Relaxed surfaces of PbRhPd5Mg5 (P4/mmm)

Miller indices refer to the conventional cell with roughly a = 4.5 Å, c = 18.9 Å. A slab's termination, or an adsorbate's site, needn't be the most stable one. Unless it was free, the lattice is the bulk crystal's, which may come from another functional.

A (001) slab (10 Mg, 2 Pb, 10 Pd and 2 Rh atoms), relaxed in RPBE:
24
Lattice="4.6224 0 0 0 4.6224 0 0 0 33.8422" pbc="T T F"
Pb 2.311 0 7.461
Rh 0 0 9.075
Pd 2.311 2.311 9.094
Mg 0 2.311 10.504
Mg 2.311 0 10.644
Pd 0 0 12.179
Pd 2.311 2.311 12.206
Mg 0 2.311 13.748
Mg 2.311 0 13.777
Pd 0 0 15.339
Pd 2.311 2.311 15.345
Mg 2.311 0 16.928
Mg 0 2.311 16.914
Pd 0 0 18.503
Pd 2.311 2.311 18.497
Mg 2.311 0 20.095
Mg 0 2.311 20.065
Pd 2.311 2.311 21.636
Pd 0 0 21.663
Mg 0 2.311 23.198
Mg 2.311 0 23.338
Pd 2.311 2.311 24.748
Rh 0 0 24.767
Pb 0 2.311 26.381

A (001) slab with H added as an adsorbate (1 H, 20 Mg, 4 Pb, 20 Pd and 4 Rh atoms), relaxed in RPBE with the first 38 atoms held:
49
Lattice="4.6224 4.6224 0 -4.6224 4.6224 0 0 0 33.8422" pbc="T T F"
Pb -2.311 4.622 6.211
Pb 2.311 4.622 6.211
Rh 0 0 7.825
Pd -2.311 2.311 7.844
Pd 2.311 2.311 7.844
Rh 0 4.622 7.825
Mg 0 2.311 9.254
Mg 0 6.934 9.254
Mg -2.311 4.622 9.394
Mg 2.311 4.622 9.394
Pd 0 0 10.929
Pd 0 4.622 10.929
Pd -2.311 2.311 10.956
Pd 2.311 2.311 10.956
Mg 0 2.311 12.498
Mg -2.311 4.622 12.527
Mg 2.311 4.622 12.527
Mg 0 6.934 12.498
Pd 0 0 14.089
Pd -2.311 2.311 14.095
Pd 2.311 2.311 14.095
Pd 0 4.622 14.089
Mg 0 2.311 15.664
Mg -2.311 4.622 15.678
Mg 2.311 4.622 15.678
Mg 0 6.934 15.664
Pd -2.311 2.311 17.247
Pd 2.311 2.311 17.247
Pd 0 0 17.253
Pd 0 4.622 17.253
Mg 0 2.311 18.815
Mg -2.311 4.622 18.845
Mg 2.311 4.622 18.845
Mg 0 6.934 18.815
Pd 0 0 20.413
Pd -2.311 2.311 20.386
Pd 2.311 2.311 20.386
Pd 0 4.622 20.413
Mg -0.012 6.95 21.95
Mg 0.002 2.313 21.96
Mg 2.319 4.602 22.016
Mg -2.303 4.605 22.085
Rh 0.08 4.654 23.519
Pd 2.3 6.855 23.487
Rh 0.002 0.017 23.618
Pd 2.31 2.312 23.56
H -3.106 5.303 24.026
Pb -0.1 2.442 25.235
Pb 0.023 6.931 25.192

A (001) slab with H added as an adsorbate (1 H, 20 Mg, 4 Pb, 20 Pd and 4 Rh atoms), relaxed in RPBE with the first 38 atoms held:
49
Lattice="4.6224 4.6224 0 -4.6224 4.6224 0 0 0 33.8422" pbc="T T F"
Pb -2.311 4.622 6.211
Pb 2.311 4.622 6.211
Rh 0 0 7.825
Pd -2.311 2.311 7.844
Pd 2.311 2.311 7.844
Rh 0 4.622 7.825
Mg 0 2.311 9.254
Mg 0 6.934 9.254
Mg -2.311 4.622 9.394
Mg 2.311 4.622 9.394
Pd 0 0 10.929
Pd 0 4.622 10.929
Pd -2.311 2.311 10.956
Pd 2.311 2.311 10.956
Mg 0 2.311 12.498
Mg -2.311 4.622 12.527
Mg 2.311 4.622 12.527
Mg 0 6.934 12.498
Pd 0 0 14.089
Pd -2.311 2.311 14.095
Pd 2.311 2.311 14.095
Pd 0 4.622 14.089
Mg 0 2.311 15.664
Mg -2.311 4.622 15.678
Mg 2.311 4.622 15.678
Mg 0 6.934 15.664
Pd -2.311 2.311 17.247
Pd 2.311 2.311 17.247
Pd 0 0 17.253
Pd 0 4.622 17.253
Mg 0 2.311 18.815
Mg -2.311 4.622 18.845
Mg 2.311 4.622 18.845
Mg 0 6.934 18.815
Pd 0 0 20.413
Pd -2.311 2.311 20.386
Pd 2.311 2.311 20.386
Pd 0 4.622 20.413
Mg 0.001 2.304 21.95
Mg 0.001 6.941 21.95
Mg -2.323 4.622 22.063
Mg 2.316 4.622 22.062
Pd -2.309 2.311 23.503
Rh -0.007 4.622 23.474
Rh 4.612 4.622 23.536
Pd -2.309 6.934 23.503
Pb 0.008 2.422 25.218
H 4.562 4.622 25.159
Pb 0.008 6.823 25.218

A (001) slab with S added as an adsorbate (20 Mg, 4 Pb, 20 Pd, 4 Rh and 1 S atoms), relaxed in RPBE with the first 38 atoms held:
49
Lattice="4.6224 4.6224 0 -4.6224 4.6224 0 0 0 33.8422" pbc="T T F"
Pb -2.311 4.622 6.211
Pb 2.311 4.622 6.211
Rh 0 0 7.825
Pd -2.311 2.311 7.844
Pd 2.311 2.311 7.844
Rh 0 4.622 7.825
Mg 0 2.311 9.254
Mg 0 6.934 9.254
Mg -2.311 4.622 9.394
Mg 2.311 4.622 9.394
Pd 0 0 10.929
Pd 0 4.622 10.929
Pd -2.311 2.311 10.956
Pd 2.311 2.311 10.956
Mg 0 2.311 12.498
Mg -2.311 4.622 12.527
Mg 2.311 4.622 12.527
Mg 0 6.934 12.498
Pd 0 0 14.089
Pd -2.311 2.311 14.095
Pd 2.311 2.311 14.095
Pd 0 4.622 14.089
Mg 0 2.311 15.664
Mg -2.311 4.622 15.678
Mg 2.311 4.622 15.678
Mg 0 6.934 15.664
Pd -2.311 2.311 17.247
Pd 2.311 2.311 17.247
Pd 0 0 17.253
Pd 0 4.622 17.253
Mg 0 2.311 18.815
Mg -2.311 4.622 18.845
Mg 2.311 4.622 18.845
Mg 0 6.934 18.815
Pd 0 0 20.413
Pd -2.311 2.311 20.386
Pd 2.311 2.311 20.386
Pd 0 4.622 20.413
Mg -2.311 4.622 21.932
Mg 0 2.311 21.987
Mg 0 6.934 21.987
Mg 2.311 4.622 22.087
Pd -2.311 2.337 23.55
Pd -2.311 6.908 23.55
Rh -4.465 4.622 23.616
Rh -0.157 4.622 23.617
S -2.312 4.622 24.683
Pb -0.002 2.31 25.346
Pb -0.002 6.935 25.346

A (001) slab with S added as an adsorbate (20 Mg, 4 Pb, 20 Pd, 4 Rh and 1 S atoms), relaxed in RPBE with the first 38 atoms held:
49
Lattice="4.6224 4.6224 0 -4.6224 4.6224 0 0 0 33.8422" pbc="T T F"
Pb -2.311 4.622 6.211
Pb 2.311 4.622 6.211
Rh 0 0 7.825
Pd -2.311 2.311 7.844
Pd 2.311 2.311 7.844
Rh 0 4.622 7.825
Mg 0 2.311 9.254
Mg 0 6.934 9.254
Mg -2.311 4.622 9.394
Mg 2.311 4.622 9.394
Pd 0 0 10.929
Pd 0 4.622 10.929
Pd -2.311 2.311 10.956
Pd 2.311 2.311 10.956
Mg 0 2.311 12.498
Mg -2.311 4.622 12.527
Mg 2.311 4.622 12.527
Mg 0 6.934 12.498
Pd 0 0 14.089
Pd -2.311 2.311 14.095
Pd 2.311 2.311 14.095
Pd 0 4.622 14.089
Mg 0 2.311 15.664
Mg -2.311 4.622 15.678
Mg 2.311 4.622 15.678
Mg 0 6.934 15.664
Pd -2.311 2.311 17.247
Pd 2.311 2.311 17.247
Pd 0 0 17.253
Pd 0 4.622 17.253
Mg 0 2.311 18.815
Mg -2.311 4.622 18.845
Mg 2.311 4.622 18.845
Mg 0 6.934 18.815
Pd 0 0 20.413
Pd -2.311 2.311 20.386
Pd 2.311 2.311 20.386
Pd 0 4.622 20.413
Mg -0.022 6.969 21.949
Mg -0.004 2.314 21.985
Mg 2.335 4.597 22.001
Mg -2.292 4.603 22.078
Rh 0.099 4.701 23.433
Pd 2.275 2.295 23.519
Rh -4.581 4.625 23.517
Pd 2.289 6.839 23.46
Pb -0.028 6.938 25.23
S -3.308 5.516 25.261
Pb -0.448 2.902 25.438
